Relaxed crystal structures

AsS (Pbcn), relaxed in r2SCAN+rVV10:
{"group": "Pbcn", "cell": {"a": 7.481, "b": 10.343, "c": 18.463}, "sites": [["As", "8d", 0.1215, 0.1419, 0.202], ["As", "8d", 0.1283, 0.3723, 0.7936], ["As", "8d", 0.13, 0.0904, 0.9069], ["As", "8d", 0.1363, 0.393, 0.0338], ["S", "8d", 0.1124, 0.3903, 0.5431], ["S", "8d", 0.1161, 0.0672, 0.666], ["S", "8d", 0.1339, 0.1153, 0.4487], ["S", "8d", 0.1354, 0.4175, 0.3257]]}

Al5As3S3 (I212121), relaxed in r2SCAN+rVV10:
{"group": "I2_12_12_1", "cell": {"a": 10.835, "b": 16.476, "c": 5.502}, "sites": [["Al", "4a", 0.1138, 0, 0.25], ["Al", "8d", 0.8648, 0.1602, 0.2762], ["Al", "8d", 0.119, 0.1634, 0.7723], ["As", "4b", 0.25, 0.9193, 0], ["As", "4b", 0.25, 0.2532, 0], ["As", "4c", 0, 0.25, 0.508], ["S", "4b", 0.25, 0.5788, 0], ["S", "8d", -0.0078, 0.0827, 0.0167]]}

Al5As3S3 (Pna21), relaxed in r2SCAN+rVV10:
{"group": "Pna2_1", "cell": {"a": 13.445, "b": 11.611, "c": 6.369}, "sites": [["Al", "4a", 0.9719, 0.239, 0.0212], ["Al", "4a", 0.9563, 0.5882, 0], ["Al", "4a", 0.2024, 0.0937, 0.0184], ["Al", "4a", 0.215, 0.4283, -0.0047], ["Al", "4a", 0.1964, 0.7483, -0.0014], ["As", "4a", 0.9568, 0.5833, 0.3822], ["As", "4a", 0.2161, 0.4198, 0.3791], ["As", "4a", 0.198, 0.7556, 0.3827], ["S", "4a", 0.9521, 0.9164, 0.41], ["S", "4a", 0.9652, 0.2478, 0.3859], ["S", "4a", 0.2109, 0.095, 0.384]]}

As2S3 (P21/c), relaxed in r2SCAN+rVV10:
{"group": "P2_1/n", "cell": {"a": 11.456, "b": 9.634, "c": 4.28, "beta": 90.48}, "sites": [["As", "4e", 0.2658, 0.1925, 0.8647], ["As", "4e", 0.4871, 0.321, 0.363], ["S", "4e", 0.4006, 0.1222, 0.5139], ["S", "4e", 0.3483, 0.3973, 0.0153], ["S", "4e", 0.1224, 0.294, 0.5652]]}

B5As3S3 (Pna21), relaxed in r2SCAN+rVV10:
{"group": "Pna2_1", "cell": {"a": 11.413, "b": 9.866, "c": 5.447}, "sites": [["B", "4a", 0.9719, 0.2433, 0.0238], ["B", "4a", 0.9587, 0.5894, -0.0012], ["B", "4a", 0.2081, 0.0948, 0.023], ["B", "4a", 0.2131, 0.4299, 0.996], ["B", "4a", 0.1953, 0.7443, 0.9951], ["As", "4a", 0.957, 0.5826, 0.3798], ["As", "4a", 0.2146, 0.4188, 0.3784], ["As", "4a", 0.1972, 0.7586, 0.3819], ["S", "4a", 0.9469, 0.9095, 0.4119], ["S", "4a", 0.9642, 0.2496, 0.3847], ["S", "4a", 0.2132, 0.0927, 0.3848]]}

B5As3S3 (Cc), relaxed in r2SCAN+rVV10:
{"group": "Cc", "cell": {"a": 10.96, "b": 9.948, "c": 5.692, "beta": 100.18}, "sites": [["B", "4a", 0.0115, 0.2454, -0.0104], ["B", "4a", 0, 0.4106, 0.5], ["B", "4a", 0.2407, 0.0891, 0.2382], ["B", "4a", 0.2426, 0.2634, 0.7454], ["B", "4a", 0.2501, 0.4257, 0.2307], ["As", "4a", 0.0618, 0.4173, 0.1792], ["As", "4a", 0.3073, 0.0873, 0.9265], ["As", "4a", 0.3163, 0.2578, 0.4278], ["S", "4a", 0.0661, 0.0914, 0.1653], ["S", "4a", 0.0635, 0.252, 0.6767], ["S", "4a", 0.3131, 0.4196, 0.9253]]}

Ga5As3S3 (Pna21), relaxed in r2SCAN+rVV10:
{"group": "Pna2_1", "cell": {"a": 13.407, "b": 11.586, "c": 6.38}, "sites": [["Ga", "4a", 0.9718, 0.2403, 0.02], ["Ga", "4a", 0.956, 0.5879, 0.0007], ["Ga", "4a", 0.203, 0.0939, 0.0177], ["Ga", "4a", 0.215, 0.4285, 0.997], ["Ga", "4a", 0.1968, 0.7484, 1.0007], ["As", "4a", 0.9562, 0.5824, 0.3814], ["As", "4a", 0.2161, 0.4199, 0.3793], ["As", "4a", 0.1981, 0.756, 0.3837], ["S", "4a", 0.9532, 0.918, 0.4056], ["S", "4a", 0.9669, 0.2445, 0.3885], ["S", "4a", 0.2067, 0.0953, 0.3872]]}
